Relaxed crystal structures

Ca2Gd3Si3O13 (P63/m), relaxed in r2SCAN:
{"group": "P6_3/m", "cell": {"a": 9.466, "c": 6.913}, "sites": [["Ca", "4f", "1/3", "2/3", 0.0025], ["Gd", "6h", 0.2513, 0.9922, 0.25], ["Si", "6h", 0.3905, 0.3661, 0.25], ["O", "6h", 0.3065, 0.4782, 0.25], ["O", "6h", 0.5889, 0.4699, 0.25], ["O", "12i", 0.3303, 0.2409, 0.0659], ["O", "2a", 0, 0, 0.25]]}

Gd2MgNiO6 (P21/c), relaxed in r2SCAN:
{"group": "P2_1/n", "cell": {"a": 5.283, "b": 5.469, "c": 7.534, "beta": 90.26}, "sites": [["Gd", "4e", 0.9863, 0.0582, 0.2495], ["Ni", "2b", 0.5, 0, 0], ["Mg", "2c", 0, 0.5, 0], ["O", "4e", 0.0882, 0.4757, 0.2608], ["O", "4e", 0.6912, 0.2838, 0.0483], ["O", "4e", 0.7142, 0.3055, 0.4553]]}

Gd4SiO4(AsO4)3 (P-4m2), relaxed in r2SCAN:
{"group": "P-4m2", "cell": {"a": 7.137, "c": 6.332}, "sites": [["Gd", "1a", 0, 0, 0], ["Gd", "1c", 0.5, 0.5, 0.5], ["Gd", "2g", 0, 0.5, 0.2479], ["Si", "1b", 0.5, 0.5, 0], ["As", "1d", 0, 0, 0.5], ["As", "2g", 0, 0.5, 0.7499], ["O", "4j", 0.1808, 0, 0.6714], ["O", "4j", 0.3189, 0, 0.0793], ["O", "4k", 0.1807, 0.5, 0.578], ["O", "4k", 0.3225, 0.5, 0.1623]]}

Gd6CrO12 (R-3), relaxed in r2SCAN:
{"group": "R-3", "cell": {"a": 9.786, "c": 9.412}, "sites": [["Cr", "3a", 0, 0, 0], ["Gd", "18f", 0.1224, 0.4079, 0.0198], ["O", "18f", 0.1764, 0.0411, 0.108], ["O", "18f", 0.1438, 0.441, 0.2639]]}

Gd6CmO12 (R-3), relaxed in r2SCAN:
{"group": "R-3", "cell": {"a": 10.042, "c": 9.515}, "sites": [["Cm", "3a", 0, 0, 0], ["Gd", "18f", 0.1214, 0.4129, 0.0235], ["O", "18f", 0.1985, 0.0429, 0.1106], ["O", "18f", 0.1435, 0.4437, 0.2663]]}

Gd6MnO12 (R-3), relaxed in r2SCAN:
{"group": "R-3", "cell": {"a": 9.78, "c": 9.357}, "sites": [["Mn", "3a", 0, 0, 0], ["Gd", "18f", 0.1249, 0.4023, 0.0109], ["O", "18f", 0.1884, 0.0434, 0.1064], ["O", "18f", 0.1476, 0.4405, 0.2633]]}

Gd4NiHf2O12 (P-1), relaxed in r2SCAN:
{"group": "P-1", "cell": {"a": 6.35, "b": 6.212, "c": 6.368, "alpha": 97.16, "beta": 100.45, "gamma": 98.31}, "sites": [["Ni", "1a", 0, 0, 0], ["Hf", "2i", 0.133, 0.295, 0.6184], ["Gd", "2i", 0.6102, 0.1384, 0.2955], ["Gd", "2i", 0.2987, 0.6068, 0.1442], ["O", "2i", 0.2966, 0.9613, 0.0577], ["O", "2i", 0.0654, 0.2907, 0.939], ["O", "2i", 0.9721, 0.0581, 0.3107], ["O", "2i", 0.3767, 0.5359, 0.8138], ["O", "2i", 0.8389, 0.4213, 0.5636], ["O", "2i", 0.5878, 0.8148, 0.4298]]}

Ce2Gd4NiO12 (P-1), relaxed in r2SCAN:
{"group": "P-1", "cell": {"a": 6.428, "b": 6.481, "c": 6.48, "alpha": 98.62, "beta": 98.93, "gamma": 98.64}, "sites": [["Ni", "1a", 0, 0, 0], ["Ce", "2i", 0.1397, 0.2934, 0.6068], ["Gd", "2i", 0.6058, 0.137, 0.2867], ["Gd", "2i", 0.2936, 0.6106, 0.1349], ["O", "2i", 0.2943, 0.9607, 0.0596], ["O", "2i", 0.0635, 0.2924, 0.959], ["O", "2i", 0.9649, 0.0628, 0.2938], ["O", "2i", 0.4015, 0.5524, 0.8173], ["O", "2i", 0.8291, 0.405, 0.5607], ["O", "2i", 0.5681, 0.8225, 0.4129]]}

Gd4CuHf2O12 (P-1), relaxed in r2SCAN:
{"group": "P-1", "cell": {"a": 6.302, "b": 6.19, "c": 6.644, "alpha": 96.84, "beta": 102.56, "gamma": 97.4}, "sites": [["Cu", "1a", 0, 0, 0], ["Hf", "2i", 0.1327, 0.3007, 0.6213], ["Gd", "2i", 0.5976, 0.144, 0.3062], ["Gd", "2i", 0.2944, 0.6065, 0.1377], ["O", "2i", 0.2953, 0.9581, 0.0481], ["O", "2i", 0.0652, 0.2836, 0.9272], ["O", "2i", 0.9534, 0.0602, 0.3544], ["O", "2i", 0.3754, 0.5418, 0.8194], ["O", "2i", 0.8388, 0.4415, 0.5758], ["O", "2i", 0.5784, 0.8083, 0.4217]]}

Gd4NiHf2O12 (P1), relaxed in r2SCAN:
{"group": "P1", "cell": {"a": 6.324, "b": 6.288, "c": 6.308, "alpha": 97.71, "beta": 98.45, "gamma": 99.96}, "sites": [["Ni", "1a", 0.0044, 0.0087, 0.0036], ["Hf", "1a", 0.14, 0.2927, 0.612], ["Hf", "1a", 0.6152, 0.1348, 0.2929], ["Gd", "1a", 0.2955, 0.6069, 0.1407], ["Gd", "1a", 0.8644, 0.702, 0.3895], ["Gd", "1a", 0.3885, 0.8624, 0.7041], ["Gd", "1a", 0.7019, 0.3902, 0.8603], ["O", "1a", 0.3097, 0.978, 0.0696], ["O", "1a", 0.063, 0.2978, 0.9405], ["O", "1a", 0.9584, 0.0783, 0.3009], ["O", "1a", 0.7006, 0.0388, 0.9578], ["O", "1a", 0.9391, 0.7086, 0.0401], ["O", "1a", 0.0426, 0.9517, 0.7029], ["O", "1a", 0.3941, 0.5392, 0.8127], ["O", "1a", 0.8251, 0.3639, 0.5495], ["O", "1a", 0.5676, 0.839, 0.4056], ["O", "1a", 0.5895, 0.4234, 0.189], ["O", "1a", 0.1755, 0.567, 0.4475], ["O", "1a", 0.4137, 0.1799, 0.5498]]}

Gd4NiHf2O12 (P1), relaxed in r2SCAN:
{"group": "P1", "cell": {"a": 6.309, "b": 6.481, "c": 6.36, "alpha": 98.59, "beta": 98.24, "gamma": 99}, "sites": [["Hf", "1a", 0, 0, 0], ["Ni", "1a", 0.107, 0.2955, 0.5655], ["Hf", "1a", 0.6053, 0.134, 0.2884], ["Gd", "1a", 0.2917, 0.6025, 0.1258], ["Gd", "1a", 0.8408, 0.6808, 0.3981], ["Gd", "1a", 0.3803, 0.8794, 0.7043], ["Gd", "1a", 0.6949, 0.4046, 0.86], ["O", "1a", 0.3131, 0.9805, 0.091], ["O", "1a", 0.0848, 0.2899, 0.8729], ["O", "1a", 0.9453, 0.0737, 0.3322], ["O", "1a", 0.6884, 0.0783, 0.9687], ["O", "1a", 0.9386, 0.6887, 0.0742], ["O", "1a", 0.0199, 0.8509, 0.7117], ["O", "1a", 0.4725, 0.6282, 0.8587], ["O", "1a", 0.82, 0.3627, 0.5441], ["O", "1a", 0.552, 0.8493, 0.4086], ["O", "1a", 0.5658, 0.4155, 0.1956], ["O", "1a", 0.1743, 0.5326, 0.4424], ["O", "1a", 0.3808, 0.2082, 0.572]]}
